Relaxed structures: Fm-3m NaBr(100) on P42/mnm MgF2(100)

5 cells of NaBr(100) on 6 of MgF2(100), with [031] along [001]; the film is strained by −1.5% and −2.5% in the plane and +1.0% along its normal. The learned potential PET-MAD placed the film on the substrate, for up to three pairs of terminations. DFT then relaxed up to 6 Å on each side of the interface, with the rest of the substrate held and the rest of the film rigid, and the same atoms of each slab alone.

The interface (35 Br, 96 F, 48 Mg and 35 Na atoms), relaxed in r2SCAN+rVV10:
214
Lattice="9.08 0 0 0 9.1727 0 0 0 51.84" pbc="T T F"
F -0.001 1.638 6.665
F 3.026 1.638 6.665
F 6.052 1.638 6.665
F -0.001 6.224 6.665
F 3.026 6.224 6.665
F 6.052 6.224 6.665
Mg 1.513 2.237 7.647
Mg 4.539 2.237 7.647
Mg 7.566 2.237 7.647
Mg 1.513 6.823 7.647
Mg 4.539 6.823 7.647
Mg 7.566 6.823 7.647
F 0 3.308 8.494
F 3.026 3.308 8.494
F 6.053 3.308 8.494
F 0 7.894 8.494
F 3.026 7.894 8.494
F 6.053 7.894 8.494
F 1.513 0.953 9.107
F 4.539 0.953 9.107
F 7.566 0.953 9.107
F 1.513 5.539 9.107
F 4.539 5.539 9.107
F 7.566 5.539 9.107
Mg -0.001 0.003 9.985
Mg 3.026 0.003 9.985
Mg 6.053 0.003 9.985
Mg -0.001 4.589 9.985
Mg 3.026 4.589 9.985
Mg 6.053 4.589 9.985
F 1.513 3.659 10.873
F 4.54 3.659 10.873
F 7.566 3.659 10.873
F 1.513 8.246 10.873
F 4.54 8.246 10.873
F 7.566 8.246 10.873
F 0 1.375 11.394
F 3.027 1.375 11.394
F 6.053 1.375 11.394
F 0 5.961 11.394
F 3.027 5.961 11.394
F 6.053 5.961 11.394
Mg 1.513 2.293 12.295
Mg 4.54 2.293 12.295
Mg 7.567 2.293 12.295
Mg 1.513 6.88 12.295
Mg 4.54 6.88 12.295
Mg 7.567 6.88 12.295
F 0 3.198 13.2
F 3.027 3.198 13.2
F 6.053 3.198 13.2
F 0 7.784 13.2
F 3.027 7.784 13.2
F 6.053 7.784 13.2
F 1.513 0.905 13.683
F 4.54 0.905 13.683
F 7.567 0.905 13.683
F 1.513 5.491 13.683
F 4.54 5.491 13.683
F 7.567 5.491 13.683
Mg 0 0 14.588
Mg 3.027 0 14.588
Mg 6.053 0 14.588
Mg 0 4.586 14.588
Mg 3.027 4.586 14.588
Mg 6.053 4.586 14.588
F 1.513 3.682 15.493
F 4.54 3.682 15.493
F 7.567 3.682 15.493
F 1.513 8.268 15.493
F 4.54 8.268 15.493
F 7.567 8.268 15.493
F 0 1.388 15.976
F 3.027 1.388 15.976
F 6.053 1.388 15.976
F 0 5.975 15.976
F 3.027 5.975 15.976
F 6.053 5.975 15.976
Mg 1.513 2.293 16.881
Mg 4.54 2.293 16.881
Mg 7.567 2.293 16.881
Mg 1.513 6.88 16.881
Mg 4.54 6.88 16.881
Mg 7.567 6.88 16.881
F 0 3.198 17.786
F 3.027 3.198 17.786
F 6.053 3.198 17.786
F 0 7.784 17.786
F 3.027 7.784 17.786
F 6.053 7.784 17.786
F 1.513 0.905 18.269
F 4.54 0.905 18.269
F 7.567 0.905 18.269
F 1.513 5.491 18.269
F 4.54 5.491 18.269
F 7.567 5.491 18.269
Mg 0 0 19.174
Mg 3.027 0 19.174
Mg 6.053 0 19.174
Mg 0 4.586 19.174
Mg 3.027 4.586 19.174
Mg 6.053 4.586 19.174
F 7.564 8.242 20.036
F 1.508 3.648 20.086
F 4.55 3.653 20.076
F 7.56 3.668 20.083
F 1.522 8.254 20.063
F 4.533 8.255 20.057
F 3.014 1.347 20.625
F 9.078 1.35 20.636
F 6.062 1.354 20.636
F 0.026 5.954 20.58
F 3.024 5.952 20.618
F 6.023 5.953 20.577
Mg 7.561 6.866 21.43
Mg 1.504 2.271 21.549
Mg 4.537 2.286 21.501
Mg 7.568 2.313 21.508
Mg 1.53 6.919 21.495
Mg 4.527 6.908 21.482
F 3.036 3.262 22.31
F 9.059 7.847 22.265
F 6.052 7.856 22.271
F 6.053 3.235 22.437
F 9.055 3.26 22.385
F 3.052 7.87 22.398
F 7.544 5.545 22.855
F 4.515 1.016 23.001
F 7.61 1.056 23.028
F 1.499 5.648 22.991
F 4.532 5.628 22.987
F 1.504 0.974 23.096
Mg 3.005 4.547 23.737
Mg 6.071 9.146 23.696
Mg 6.017 4.601 23.847
Mg 9.07 4.597 23.812
Mg 0.014 8.996 23.798
Mg 3.028 9.109 24.001
F 1.513 3.739 24.569
F 1.486 8.082 24.643
F 7.519 8.29 24.559
F 4.472 3.872 24.759
F 4.681 8.512 24.821
F 7.551 4.407 24.988
Br 2.659 0.912 26.664
Na 3.709 3.507 27.032
Br 4.541 6.191 27.093
Na 1.794 7.274 27.077
Na 5.435 8.854 27.114
Br 6.367 2.38 27.166
Na 7.309 5.237 27.244
Br 0.953 4.514 27.434
Na 0.019 1.749 27.483
Br 8.224 8.101 27.476
Na 6.348 2.512 30.173
Br 3.64 3.443 30.163
Br 7.237 5.27 30.243
Na 4.531 6.194 30.152
Br 1.859 7.202 30.218
Br 5.414 8.952 30.184
Na 2.74 0.738 30.29
Br 0.029 1.658 30.312
Na 0.93 4.453 30.279
Na 8.168 8.037 30.289
Br 2.728 0.719 33.209
Na 0.004 1.636 33.209
Br 6.36 2.553 33.209
Na 3.636 3.471 33.209
Br 0.912 4.388 33.209
Na 7.268 5.305 33.209
Br 4.544 6.223 33.209
Na 1.82 7.14 33.209
Br 8.176 8.057 33.209
Na 5.452 8.974 33.209
Na 2.728 0.719 36.182
Br 0.004 1.636 36.182
Na 6.36 2.553 36.182
Br 3.636 3.471 36.182
Na 0.912 4.388 36.182
Br 7.268 5.305 36.182
Na 4.544 6.223 36.182
Br 1.82 7.14 36.182
Na 8.176 8.057 36.182
Br 5.452 8.974 36.182
Br 2.728 0.719 39.156
Na 0.004 1.636 39.156
Br 6.36 2.553 39.156
Na 3.636 3.471 39.156
Br 0.912 4.388 39.156
Na 7.268 5.305 39.156
Br 4.544 6.223 39.156
Na 1.82 7.14 39.156
Br 8.176 8.057 39.156
Na 5.452 8.974 39.156
Na 2.738 0.721 42.148
Br 0.008 1.633 42.11
Na 6.37 2.555 42.148
Br 3.64 3.467 42.11
Na 0.922 4.39 42.148
Br 7.272 5.302 42.11
Na 4.554 6.224 42.148
Br 1.824 7.137 42.11
Na 8.186 8.059 42.148
Br 5.456 8.971 42.11
Na 0.01 1.633 45.027
Na 3.642 3.467 45.027
Na 7.274 5.302 45.027
Na 1.826 7.137 45.027
Na 5.458 8.971 45.027
Br 2.733 0.713 45.171
Br 6.365 2.548 45.171
Br 0.917 4.383 45.171
Br 4.549 6.217 45.171
Br 8.181 8.052 45.171

The strained slab of Fm-3m NaBr(100) alone (35 Br and 35 Na atoms), relaxed in r2SCAN+rVV10:
70
Lattice="9.08 0 0 0 9.1727 0 0 0 32" pbc="T T F"
Br 2.715 0.703 7.017
Br 6.345 2.539 7.016
Br 0.9 4.373 7.015
Br 4.534 6.21 7.013
Br 8.165 8.043 7.016
Na 9.072 1.624 7.165
Na 3.625 3.46 7.164
Na 7.259 5.294 7.165
Na 1.809 7.124 7.165
Na 5.442 8.962 7.166
Na 2.713 0.704 10.018
Na 6.344 2.538 10.026
Na 0.897 4.373 10.033
Na 4.529 6.208 10.029
Na 8.16 8.043 10.028
Br 9.067 1.621 10.072
Br 3.62 3.455 10.071
Br 7.253 5.289 10.073
Br 1.803 7.123 10.071
Br 5.436 8.957 10.072
Br 2.709 0.708 13.024
Na 9.065 1.625 13.024
Br 6.341 2.542 13.024
Na 3.617 3.459 13.024
Br 0.893 4.377 13.024
Na 7.249 5.294 13.024
Br 4.525 6.211 13.024
Na 1.801 7.128 13.024
Br 8.157 8.046 13.024
Na 5.433 8.963 13.024
Na 2.709 0.708 15.998
Br 9.065 1.625 15.998
Na 6.341 2.542 15.998
Br 3.617 3.459 15.998
Na 0.893 4.377 15.998
Br 7.249 5.294 15.998
Na 4.525 6.211 15.998
Br 1.801 7.128 15.998
Na 8.157 8.046 15.998
Br 5.433 8.963 15.998
Br 2.709 0.708 18.971
Na 9.065 1.625 18.971
Br 6.341 2.542 18.971
Na 3.617 3.459 18.971
Br 0.893 4.377 18.971
Na 7.249 5.294 18.971
Br 4.525 6.211 18.971
Na 1.801 7.128 18.971
Br 8.157 8.046 18.971
Na 5.433 8.963 18.971
Br 9.069 1.622 21.926
Br 3.621 3.456 21.926
Br 7.253 5.291 21.926
Br 1.805 7.125 21.926
Br 5.437 8.96 21.926
Na 2.719 0.709 21.963
Na 6.351 2.544 21.963
Na 0.903 4.378 21.963
Na 4.535 6.213 21.963
Na 8.167 8.047 21.963
Na 9.071 1.622 24.843
Na 3.623 3.456 24.843
Na 7.255 5.291 24.843
Na 1.807 7.125 24.843
Na 5.439 8.96 24.843
Br 2.714 0.702 24.987
Br 6.346 2.537 24.987
Br 0.898 4.371 24.987
Br 4.53 6.206 24.987
Br 8.162 8.04 24.987
